Relaxed structures: NiAl(110) on ZrC(001) (rock salt structure)

The metal film is strained to fit the substrate, and the learned potential PET-MAD placed it. DFT then relaxed the substrate's upper half and the film's two nearest planes, with the rest of the film rigid.

The substrate's slab alone (24 C and 24 Zr atoms), relaxed in r2SCAN+rVV10:
48
Lattice="3.3255 3.3255 0 -9.9766 9.9766 0 0 0 26.6235" pbc="T T F"
C 0 -0.001 5.5
C 0 3.325 5.5
C 0 6.65 5.5
C -6.651 6.65 5.5
C -3.325 6.65 5.5
C -6.651 9.976 5.5
Zr -1.663 1.663 5.564
Zr 1.663 1.663 5.564
Zr -4.988 4.988 5.564
Zr -1.663 4.988 5.564
Zr -8.314 8.314 5.564
Zr -4.988 8.314 5.564
Zr 0 0 7.835
C -1.663 1.663 7.835
C 1.663 1.663 7.835
Zr -3.325 3.325 7.835
Zr 0 3.326 7.835
C -4.988 4.988 7.835
C -1.663 4.988 7.835
Zr -6.651 6.651 7.835
Zr -3.326 6.651 7.835
C -8.314 8.314 7.835
C -4.988 8.314 7.835
Zr -6.651 9.977 7.835
C 0 0 10.193
Zr -1.663 1.663 10.165
Zr 1.663 1.663 10.165
C -3.325 3.325 10.193
C 0 3.326 10.193
Zr -4.988 4.988 10.165
Zr -1.663 4.988 10.165
C -6.651 6.651 10.193
C -3.326 6.651 10.193
Zr -8.314 8.314 10.165
Zr -4.988 8.314 10.165
C -6.651 9.976 10.193
Zr 0 0 12.448
Zr -3.326 3.326 12.448
Zr 0 3.326 12.448
Zr -6.651 6.651 12.448
Zr -3.326 6.651 12.448
Zr -6.651 9.977 12.448
C -1.663 1.663 12.508
C 1.663 1.663 12.508
C -4.988 4.989 12.508
C -1.663 4.989 12.508
C -8.314 8.314 12.508
C -4.988 8.314 12.508

The strained film alone (24 Al and 24 Ni atoms), relaxed in r2SCAN+rVV10:
48
Lattice="3.3255 3.3255 0 -9.9766 9.9766 0 0 0 26.6235" pbc="T T F"
Al 1.783 1.964 14.65
Al -0.989 2.518 14.65
Al -0.435 6.398 14.65
Al -3.206 6.952 14.65
Al -5.977 7.506 14.65
Al -5.423 11.386 14.65
Ni 0.12 0.301 14.879
Ni 0.674 4.181 14.879
Ni -2.097 4.735 14.879
Ni -4.869 5.289 14.879
Ni -4.314 9.169 14.879
Ni -7.086 9.723 14.879
Ni 0.397 2.24 16.826
Ni -2.374 2.794 16.826
Al 2.059 3.902 16.798
Al -0.712 4.457 16.798
Al -3.483 5.011 16.798
Ni -1.82 6.674 16.826
Ni -4.591 7.228 16.826
Ni -7.363 7.782 16.826
Al -2.929 8.891 16.798
Al -5.7 9.445 16.798
Al -8.471 9.999 16.798
Ni -6.808 11.662 16.826
Ni 0.12 0.299 18.838
Al 1.783 1.962 18.838
Al -0.989 2.516 18.838
Ni 0.674 4.179 18.838
Ni -2.097 4.733 18.838
Ni -4.869 5.287 18.838
Al -0.434 6.396 18.838
Al -3.206 6.95 18.838
Al -5.977 7.504 18.838
Ni -4.314 9.167 18.838
Ni -7.086 9.721 18.838
Al -5.423 11.384 18.838
Ni 0.397 2.239 20.858
Ni -2.374 2.793 20.858
Al 2.06 3.902 20.858
Al -0.712 4.456 20.858
Al -3.483 5.01 20.858
Ni -1.82 6.673 20.858
Ni -4.591 7.227 20.858
Ni -7.363 7.781 20.858
Al -2.929 8.89 20.858
Al -5.7 9.444 20.858
Al -8.471 9.999 20.858
Ni -6.808 11.661 20.858
